Relaxed crystal structures

Na2BeF4 (Pnma), relaxed in r2SCAN+rVV10:
{"group": "Pnma", "cell": {"a": 10.729, "b": 6.457, "c": 4.843}, "sites": [["Na", "4a", 0, 0, 0], ["Na", "4c", 0.2781, 0.25, 0.9862], ["Be", "4c", 0.0962, 0.25, 0.4258], ["F", "4c", 0.0935, 0.25, 0.7437], ["F", "4c", 0.4607, 0.25, 0.1972], ["F", "8d", 0.162, 0.0561, 0.3009]]}

Li2MgF4 (P4122), relaxed in r2SCAN+rVV10:
{"group": "P4_122", "cell": {"a": 5.81, "c": 8.172}, "sites": [["Li", "4a", 0, 0.2246, 0], ["Mg", "4b", 0.5, 0.2351, 0], ["Li", "4c", 0.2506, 0.2506, 0.375], ["F", "8d", 0.9893, 0.2542, 0.2424], ["F", "8d", 0.5208, 0.2572, 0.2408]]}
